Relaxed structures: Pnma Sr2Sn(100) on Cmcm Ta3N5(110)

1 cell of Sr2Sn(100) on 1 of Ta3N5(110), with [010] along [1-10]; the film is strained by +2.3% and +1.9% in the plane and −2.9% along its normal. The learned potential PET-MAD placed the film on the substrate, for up to three pairs of terminations. DFT then relaxed up to 6 Å on each side of the interface, with the rest of the substrate held and the rest of the film rigid, and the same atoms of each slab alone.

The interface (70 N, 12 Sn, 24 Sr and 42 Ta atoms), relaxed in r2SCAN+rVV10:
148
Lattice="5.4743 0 0 0 10.272 0 0 0 64" pbc="T T F"
N 0.017 5.902 7.405
N 0.022 9.509 7.407
N 0.725 2.568 7.709
Ta 0.86 7.705 7.941
Ta 1.366 0.642 8.126
Ta 1.364 4.5 8.126
N 2.422 6.398 8.248
N 2.427 9.009 8.244
N 3.302 1.212 8.608
N 3.303 3.927 8.603
Ta 4.069 5.758 8.884
Ta 4.071 9.65 8.886
Ta 4.644 2.568 9.161
N 5.16 7.705 9.432
N 0.367 0.751 9.694
N 0.366 4.384 9.694
N 3.914 5.898 10.999
N 3.913 9.512 10.999
N 4.569 2.568 11.255
Ta 4.955 7.702 11.458
Ta 0.092 0.607 11.686
Ta 0.092 4.526 11.687
N 0.919 6.36 12.04
N 0.922 9.046 12.04
N 1.83 1.224 12.307
N 1.83 3.912 12.307
Ta 2.659 5.753 12.62
Ta 2.659 9.655 12.62
Ta 3.265 2.568 12.85
N 3.649 7.704 12.995
N 4.333 0.757 13.254
N 4.333 4.379 13.254
N 2.53 5.893 14.642
N 2.53 9.515 14.642
N 3.214 2.568 14.901
Ta 3.597 7.704 15.046
Ta 4.203 0.617 15.275
Ta 4.203 4.519 15.275
N 5.033 6.36 15.589
N 5.033 9.048 15.589
N 0.459 1.224 15.93
N 0.459 3.912 15.93
Ta 1.289 5.753 16.244
Ta 1.289 9.655 16.244
Ta 1.895 2.568 16.473
N 2.278 7.704 16.618
N 2.962 0.757 16.877
N 2.962 4.379 16.877
N 1.159 5.893 18.266
N 1.159 9.515 18.266
N 1.843 2.568 18.524
Ta 2.226 7.704 18.67
Ta 2.832 0.617 18.899
Ta 2.832 4.519 18.899
N 3.662 6.36 19.213
N 3.662 9.048 19.213
N 4.563 1.224 19.553
N 4.563 3.912 19.553
Ta 5.392 5.753 19.867
Ta 5.392 9.655 19.867
Ta 0.524 2.568 20.096
N 0.907 7.704 20.242
N 1.591 0.757 20.5
N 1.591 4.379 20.5
N 5.263 5.893 21.889
N 5.263 9.515 21.889
N 0.472 2.568 22.148
Ta 0.856 7.704 22.293
Ta 1.462 0.617 22.522
Ta 1.462 4.519 22.522
N 2.291 6.36 22.836
N 2.291 9.048 22.836
N 3.192 1.224 23.177
N 3.192 3.912 23.177
Ta 4.021 5.753 23.491
Ta 4.021 9.655 23.491
Ta 4.627 2.568 23.72
N 5.011 7.704 23.865
N 0.221 0.757 24.124
N 0.221 4.379 24.124
N 3.892 5.893 25.513
N 3.892 9.515 25.513
N 4.576 2.568 25.771
Ta 4.959 7.704 25.916
Ta 0.091 0.617 26.146
Ta 0.091 4.519 26.146
N 0.919 6.359 26.434
N 0.929 9.048 26.45
N 1.829 1.216 26.79
N 1.816 3.907 26.786
Ta 2.647 5.742 27.061
Ta 2.663 9.647 27.097
Ta 3.263 2.537 27.338
N 3.654 7.708 27.516
N 4.301 4.384 27.74
N 4.332 0.752 27.792
N 2.445 5.887 29.074
N 2.414 9.511 29.138
N 3.129 2.559 29.393
Ta 3.585 7.703 29.579
Ta 4.126 4.47 29.739
Ta 4.154 0.604 29.881
N 5.009 9.037 30.069
N 0.412 3.849 30.264
N 4.878 6.294 30.354
Ta 1.361 5.689 30.63
Ta 1.396 9.545 30.745
N 0.238 1.199 30.873
Ta 1.815 2.598 30.932
N 2.132 7.646 31.119
N 2.805 4.401 31.327
N 2.777 0.742 31.374
Sr 3.973 6.197 32.797
Sr 4.358 1.629 33.167
Sn 1.408 3.874 34.101
Sn 4.238 8.997 34.756
Sr 1.444 7.201 35.257
Sr 1.486 0.77 36.15
Sr 4.161 4.433 36.547
Sr 4.2 8.511 37.977
Sn 4.188 1.53 38.551
Sn 1.453 6.668 38.617
Sr 1.449 3.361 39.293
Sr 1.454 9.669 40.453
Sr 4.192 5.83 40.788
Sr 4.192 1.862 41.954
Sn 4.192 8.83 42.628
Sn 1.453 3.692 42.686
Sr 1.456 6.998 43.361
Sr 1.451 0.692 44.528
Sr 4.188 4.532 44.862
Sr 4.188 8.496 46.02
Sn 4.188 1.53 46.696
Sn 1.453 6.668 46.762
Sr 1.449 3.361 47.438
Sr 1.454 9.669 48.598
Sr 4.192 5.83 48.933
Sr 4.192 1.862 50.099
Sn 1.453 3.692 50.831
Sn 4.192 8.83 50.773
Sr 1.456 6.998 51.506
Sr 1.456 0.702 52.707
Sr 4.195 4.514 53.123
Sr 4.192 8.337 54.127
Sn 1.457 6.672 54.832
Sn 4.191 1.404 55.17
Sr 1.452 3.56 55.84
Sr 1.452 9.731 56.496

The strained slab of Pnma Sr2Sn(100) alone (12 Sn and 24 Sr atoms), relaxed in r2SCAN+rVV10:
36
Lattice="5.4743 0 0 0 10.272 0 0 0 38.4" pbc="T T F"
Sr 4.248 5.748 7.395
Sr 4.244 1.664 8.015
Sn 1.508 3.808 8.699
Sn 4.246 8.803 9.078
Sr 1.509 7.132 9.758
Sr 1.508 0.7 10.727
Sr 4.246 4.49 11.171
Sr 4.246 8.492 12.41
Sn 4.243 1.506 13.05
Sn 1.509 6.645 13.116
Sr 1.505 3.338 13.793
Sr 1.51 9.646 14.953
Sr 4.247 5.807 15.288
Sr 4.247 1.839 16.453
Sn 4.248 8.807 17.127
Sn 1.508 3.669 17.185
Sr 1.512 6.975 17.86
Sr 1.507 0.668 19.027
Sr 4.244 4.509 19.361
Sr 4.244 8.473 20.52
Sn 4.243 1.506 21.195
Sn 1.509 6.645 21.261
Sr 1.505 3.338 21.937
Sr 1.51 9.646 23.097
Sr 4.247 5.807 23.433
Sr 4.247 1.839 24.598
Sn 1.508 3.669 25.33
Sn 4.248 8.807 25.272
Sr 1.512 6.975 26.005
Sr 1.512 0.678 27.206
Sr 4.251 4.491 27.622
Sr 4.248 8.314 28.626
Sn 1.512 6.649 29.331
Sn 4.246 1.381 29.669
Sr 1.507 3.537 30.339
Sr 1.508 9.708 30.995
